Relaxed surfaces of Er3SiSe2 (Immm)

Miller indices refer to the conventional cell with roughly a = 4.1 Å, b = 5.7 Å, c = 12.2 Å. A slab's termination, or an adsorbate's site, needn't be the most stable one. Unless it was free, the lattice is the bulk crystal's, which may come from another functional.

A (103) slab (15 Er, 10 Se and 5 Si atoms), relaxed in r2SCAN:
30
Lattice="5.6923 0 0 -2.8462 8.6145 0 0 0 26.9428" pbc="T T F"
Si 0 2.92 7.608
Se 0 8.594 7.639
Se 2.846 5.793 7.672
Er 0.001 0.109 7.93
Er 2.846 2.899 7.851
Er 0 5.662 7.887
Er 0 2.802 10.505
Si 0 0.031 10.626
Er 2.846 0.04 10.617
Se 2.846 2.933 10.629
Se 0.001 5.745 10.62
Er 2.848 5.861 10.69
Se -0.001 2.901 13.426
Er 2.848 8.591 13.406
Se 2.848 0.076 13.517
Er 2.844 3 13.537
Er 0 5.796 13.471
Si 2.846 5.796 13.471
Se 0 0.044 16.314
Er 0.001 2.937 16.326
Si 2.846 2.946 16.317
Er 2.845 5.73 16.253
Se -0.001 5.846 16.323
Er 2.846 0.174 16.438
Er 2.846 2.867 19.013
Er 0 0.078 19.092
Er 0 5.929 19.055
Si 2.846 0.056 19.335
Se 0 2.997 19.303
Se 2.847 5.798 19.271

A (010) slab (15 Er, 10 Se and 5 Si atoms), relaxed in r2SCAN:
30
Lattice="4.0516 0 0 0 12.2105 0 0 0 26.6646" pbc="T T F"
Se 2.026 2.023 7.511
Se 2.026 10.188 7.511
Si 2.026 6.105 7.585
Er 0 4.193 7.747
Er 0 8.018 7.747
Er 0 0 7.871
Si 0 0 10.529
Er 2.026 1.917 10.499
Se 0 4.033 10.488
Er 2.026 6.105 10.504
Se 0 8.178 10.488
Er 2.026 10.293 10.499
Er 0 0 13.332
Se 2.026 2.061 13.332
Er 0 4.189 13.332
Si 2.026 6.105 13.332
Er 0 8.021 13.332
Se 2.026 10.149 13.332
Si 0 0 16.136
Er 2.026 1.917 16.166
Se 0 4.033 16.177
Er 2.026 6.105 16.161
Se 0 8.178 16.177
Er 2.026 10.293 16.166
Er 0 0 18.794
Er 0 4.193 18.918
Er 0 8.018 18.918
Si 2.026 6.105 19.08
Se 2.026 2.023 19.153
Se 2.026 10.188 19.153

A (001) slab (9 Er, 6 Se and 3 Si atoms), relaxed in r2SCAN:
18
Lattice="4.0516 0 0 0 5.6923 0 0 0 31.628" pbc="T T F"
Se 2.026 0 7.594
Er 2.026 2.846 7.964
Er 0 0 9.636
Si 0 2.846 9.738
Er 2.026 2.846 11.666
Se 2.026 0 11.773
Se 0 2.846 13.763
Er 0 0 13.887
Si 2.026 0 15.814
Er 2.026 2.846 15.814
Er 0 0 17.741
Se 0 2.846 17.865
Se 2.026 0 19.855
Er 2.026 2.846 19.962
Si 0 2.846 21.89
Er 0 0 21.993
Er 2.026 2.846 23.664
Se 2.026 0 24.034

A (105) slab (15 Er, 10 Se and 5 Si atoms), relaxed in r2SCAN:
30
Lattice="5.6923 0 0 -2.8462 11.8267 0 0 0 25.0982" pbc="T T F"
Se -0.001 7.146 7.527
Er 2.844 7.302 7.855
Si 2.846 9.953 8.299
Er -0.001 9.827 8.54
Se 2.846 0.797 9.061
Er -0.001 0.659 9.315
Se 0 3.484 9.644
Er 2.847 3.503 9.949
Er 0 6.288 10.3
Si 2.846 6.29 10.375
Er 2.845 9.033 11.042
Se -0.001 9.105 11.232
Er 2.846 0.104 11.994
Se 2.845 11.825 11.974
Er 0 2.833 12.549
Si 2.846 2.833 12.549
Er 2.847 5.563 13.104
Se 0.001 5.668 13.124
Se 2.847 8.389 13.866
Er 0.001 8.46 14.057
Si 0 11.203 14.724
Er 2.846 11.206 14.799
Er 2.845 2.164 15.149
Se 0 2.183 15.454
Er 0.001 5.007 15.783
Se 2.846 4.87 16.038
Er 2.847 7.667 16.558
Si 0 7.54 16.799
Er 0.002 10.191 17.243
Se 2.847 10.347 17.571
